Relaxed crystal structures

Sc2Ti3N6 (C2/m), relaxed in r2SCAN:
{"group": "C2/m", "cell": {"a": 5.251, "b": 9.049, "c": 5.374, "beta": 109.06}, "sites": [["Sc", "4g", 0, 0.1685, 0], ["Ti", "2c", 0, 0, 0.5], ["Ti", "4h", 0, 0.664, 0.5], ["N", "4i", 0.2441, 0, 0.2822], ["N", "8j", 0.268, 0.3244, 0.2749]]}

TiTa2N4 (C2/m), relaxed in r2SCAN:
{"group": "C2/m", "cell": {"a": 9.92, "b": 3.054, "c": 5.355, "beta": 103.35}, "sites": [["Ti", "2d", 0.5, 0, 0.5], ["Ta", "4i", 0.7276, 0, 0.2306], ["N", "4i", 0.1233, 0, 0.3839], ["N", "4i", 0.3607, 0, 0.1469]]}

Sc2Hf7N10 (P-1), relaxed in r2SCAN:
{"group": "P-1", "cell": {"a": 5.51, "b": 6.36, "c": 7.117, "alpha": 102.76, "beta": 97.65, "gamma": 106.63}, "sites": [["Hf", "1c", 0, 0.5, 0], ["Hf", "2i", 0.6155, 0.7056, 0.1979], ["Sc", "2i", 0.1983, 0.3958, 0.3934], ["Hf", "2i", 0.8011, 0.0985, 0.6125], ["Hf", "2i", 0.3991, 0.8029, 0.8054], ["N", "2i", 0.3168, 0.3664, 0.1029], ["N", "2i", 0.8931, 0.052, 0.3152], ["N", "2i", 0.3142, 0.8454, 0.1021], ["N", "2i", 0.5006, 0.7538, 0.4999], ["N", "2i", 0.099, 0.4504, 0.7006]]}

Sc4TiTa2N8 (C2/m), relaxed in r2SCAN:
{"group": "C2/m", "cell": {"a": 10.846, "b": 6.234, "c": 5.403, "beta": 110.47}, "sites": [["Ti", "2b", 0, 0.5, 0], ["Sc", "4e", 0.25, 0.25, 0], ["Sc", "4h", 0, 0.2464, 0.5], ["Ta", "4i", 0.759, 0, 0.5182], ["N", "4i", 0.8646, 0, 0.2778], ["N", "4i", 0.3752, 0, 0.2454], ["N", "8j", 0.1313, 0.2638, 0.2631]]}

Sc2Hf5Ti2N10 (P-1), relaxed in r2SCAN:
{"group": "P-1", "cell": {"a": 5.437, "b": 6.303, "c": 7.038, "alpha": 103.31, "beta": 97.45, "gamma": 106.96}, "sites": [["Hf", "1c", 0, 0.5, 0], ["Ti", "2i", 0.6189, 0.7029, 0.1859], ["Hf", "2i", 0.2002, 0.3941, 0.3896], ["Hf", "2i", 0.7968, 0.0964, 0.6103], ["Sc", "2i", 0.4004, 0.8073, 0.8115], ["N", "2i", 0.3199, 0.3702, 0.102], ["N", "2i", 0.8975, 0.0478, 0.3114], ["N", "2i", 0.3242, 0.8363, 0.1082], ["N", "2i", 0.5005, 0.7484, 0.4994], ["N", "2i", 0.1005, 0.448, 0.7002]]}

ScHf4Ti2N8 (C2/m), relaxed in r2SCAN:
{"group": "C2/m", "cell": {"a": 10.832, "b": 6.243, "c": 5.398, "beta": 108.78}, "sites": [["Sc", "2b", 0, 0.5, 0], ["Hf", "4e", 0.25, 0.25, 0], ["Hf", "4h", 0, 0.2433, 0.5], ["Ti", "4i", 0.7552, 0, 0.5158], ["N", "4i", 0.8689, 0, 0.2651], ["N", "4i", 0.3739, 0, 0.251], ["N", "8j", 0.1353, 0.2604, 0.2711]]}

Sc2Hf7N10 (C2/m), relaxed in r2SCAN:
{"group": "C2/m", "cell": {"a": 10.581, "b": 3.185, "c": 13.814, "beta": 100.16}, "sites": [["Hf", "4i", 0.3271, 0, 0.0904], ["Hf", "4i", 0.6158, 0, 0.1941], ["Hf", "4i", 0.9069, 0, 0.3023], ["Sc", "4i", 0.2032, 0, 0.4021], ["Hf", "2d", 0.5, 0, 0.5], ["N", "4i", 0.686, 0, 0.0619], ["N", "4i", 0.9661, 0, 0.1544], ["N", "4i", 0.2629, 0, 0.2472], ["N", "4i", 0.5552, 0, 0.3478], ["N", "4i", 0.8531, 0, 0.4496]]}

Sc2Hf5Ti2N10 (C2/m), relaxed in r2SCAN:
{"group": "C2/m", "cell": {"a": 10.428, "b": 3.153, "c": 13.623, "beta": 100.12}, "sites": [["Hf", "4i", 0.326, 0, 0.0929], ["Hf", "4i", 0.6165, 0, 0.1981], ["Ti", "4i", 0.9076, 0, 0.3036], ["Sc", "4i", 0.2032, 0, 0.4003], ["Hf", "2d", 0.5, 0, 0.5], ["N", "4i", 0.6847, 0, 0.0623], ["N", "4i", 0.9665, 0, 0.159], ["N", "4i", 0.2657, 0, 0.2501], ["N", "4i", 0.5528, 0, 0.3486], ["N", "4i", 0.8541, 0, 0.4478]]}

Sc2Hf5Ti2N10 (Cmcm), relaxed in r2SCAN:
{"group": "Cmcm", "cell": {"a": 3.096, "b": 10.369, "c": 26.524}, "sites": [["Hf", "4c", 0, 0.6921, 0.25], ["Hf", "8f", 0, 0.4441, 0.1816], ["Hf", "8f", 0, 0.1822, 0.1253], ["Ti", "8f", 0, 0.9155, 0.072], ["Sc", "8f", 0, 0.638, 0.0242], ["N", "4a", 0, 0, 0], ["N", "8f", 0, 0.2775, 0.0518], ["N", "8f", 0, 0.5414, 0.1014], ["N", "8f", 0, 0.8192, 0.1495], ["N", "8f", 0, 0.0889, 0.1996], ["N", "4c", 0, 0.3417, 0.25]]}
